Relaxed crystal structures

Fe3Cu5 (P4/mmm), relaxed in r2SCAN:
{"group": "P4/mmm", "cell": {"a": 2.519, "c": 14.748}, "sites": [["Fe", "1a", 0, 0, 0], ["Fe", "2h", 0.5, 0.5, 0.3743], ["Cu", "1b", 0, 0, 0.5], ["Cu", "2g", 0, 0, 0.2483], ["Cu", "2h", 0.5, 0.5, 0.1259]]}

Fe3Cu5 (C2/m), relaxed in r2SCAN:
{"group": "C2/m", "cell": {"a": 4.247, "b": 2.643, "c": 16.633, "beta": 92.4}, "sites": [["Fe", "2a", 0, 0, 0], ["Fe", "4i", 0.5316, 0, 0.1257], ["Cu", "4i", 0.1744, 0, 0.2525], ["Cu", "4i", 0.8377, 0, 0.3765], ["Cu", "2d", 0.5, 0, 0.5]]}

Fe3Cu5 (P21/m), relaxed in r2SCAN:
{"group": "P2_1/m", "cell": {"a": 2.499, "b": 4.115, "c": 54.121, "beta": 91.33}, "sites": [["Fe", "2e", 0.8427, 0.25, 0.0107], ["Fe", "2e", 0.5279, 0.75, 0.0321], ["Fe", "2e", 0.2119, 0.25, 0.0534], ["Fe", "2e", 0.8998, 0.75, 0.0749], ["Fe", "2e", 0.5854, 0.25, 0.0962], ["Fe", "2e", 0.2707, 0.75, 0.1175], ["Fe", "2e", 0.9468, 0.25, 0.1389], ["Fe", "2e", 0.6463, 0.75, 0.1609], ["Fe", "2e", 0.2921, 0.25, 0.1807], ["Cu", "2e", 0.0906, 0.75, 0.205], ["Cu", "2e", 0.6747, 0.25, 0.2225], ["Cu", "2e", 0.6205, 0.75, 0.2475], ["Cu", "2e", 0.153, 0.25, 0.2629], ["Cu", "2e", 0.1442, 0.75, 0.2888], ["Cu", "2e", 0.6592, 0.25, 0.3035], ["Cu", "2e", 0.6656, 0.75, 0.3298], ["Cu", "2e", 0.1752, 0.25, 0.3441], ["Cu", "2e", 0.1861, 0.75, 0.3706], ["Cu", "2e", 0.6941, 0.25, 0.3848], ["Cu", "2e", 0.7063, 0.75, 0.4114], ["Cu", "2e", 0.2138, 0.25, 0.4255], ["Cu", "2e", 0.2263, 0.75, 0.4522], ["Cu", "2e", 0.7337, 0.25, 0.4663], ["Cu", "2e", 0.7463, 0.75, 0.493]]}

Fe3Cu5 (C2/m), relaxed in r2SCAN:
{"group": "C2/m", "cell": {"a": 4.224, "b": 2.666, "c": 82.582, "beta": 91.33}, "sites": [["Fe", "2a", 0, 0, 0], ["Fe", "4i", 0.512, 0, 0.0253], ["Fe", "4i", 0.0239, 0, 0.0506], ["Fe", "4i", 0.5358, 0, 0.0759], ["Fe", "4i", 0.048, 0, 0.1012], ["Fe", "4i", 0.5611, 0, 0.1265], ["Fe", "4i", 0.076, 0, 0.1518], ["Fe", "4i", 0.597, 0, 0.1769], ["Cu", "2c", 0, 0, 0.5], ["Cu", "4i", 0.3521, 0, 0.4752], ["Cu", "4i", 0.7042, 0, 0.4504], ["Cu", "4i", 0.0563, 0, 0.4257], ["Cu", "4i", 0.4083, 0, 0.4009], ["Cu", "4i", 0.7603, 0, 0.3761], ["Cu", "4i", 0.1124, 0, 0.3513], ["Cu", "4i", 0.4644, 0, 0.3265], ["Cu", "4i", 0.8163, 0, 0.3017], ["Cu", "4i", 0.1683, 0, 0.2769], ["Cu", "4i", 0.5203, 0, 0.2522], ["Cu", "4i", 0.8724, 0, 0.2274], ["Cu", "4i", 0.2238, 0, 0.2024]]}

Fe3Cu5 (I4/mmm), relaxed in r2SCAN:
{"group": "I4/mmm", "cell": {"a": 5.034, "c": 7.459}, "sites": [["Fe", "2a", 0, 0, 0], ["Fe", "4c", 0, 0.5, 0], ["Cu", "2b", 0, 0, 0.5], ["Cu", "8f", 0.25, 0.25, 0.25]]}

Fe3Cu5 (C2/m), relaxed in r2SCAN:
{"group": "C2/m", "cell": {"a": 4.22, "b": 2.667, "c": 99.098, "beta": 90.56}, "sites": [["Fe", "4i", 0.2251, 0, 0.321], ["Fe", "4i", 0.2215, 0, 0.363], ["Fe", "4i", 0.2292, 0, 0.4051], ["Fe", "4i", 0.2386, 0, 0.4473], ["Fe", "4i", 0.2478, 0, 0.4895], ["Fe", "4i", 0.2568, 0, 0.5316], ["Fe", "4i", 0.2661, 0, 0.5738], ["Fe", "4i", 0.2751, 0, 0.6159], ["Fe", "4i", 0.2798, 0, 0.658], ["Cu", "4i", 0.0168, 0, 0.8656], ["Cu", "4i", 0.0344, 0, 0.9483], ["Cu", "4i", 0.1846, 0, 0.2376], ["Cu", "4i", 0.0967, 0, 0.8037], ["Cu", "4i", 0.2436, 0, 0.093], ["Cu", "4i", 0.2622, 0, 0.1757], ["Cu", "4i", 0.1644, 0, 0.7002], ["Cu", "4i", 0.1737, 0, 0.7417], ["Cu", "4i", 0.3139, 0, 0.9896], ["Cu", "4i", 0.3249, 0, 0.031], ["Cu", "4i", 0.4647, 0, 0.279], ["Cu", "4i", 0.3794, 0, 0.8449], ["Cu", "4i", 0.3867, 0, 0.8863], ["Cu", "4i", 0.3935, 0, 0.9277], ["Cu", "4i", 0.5437, 0, 0.217]]}
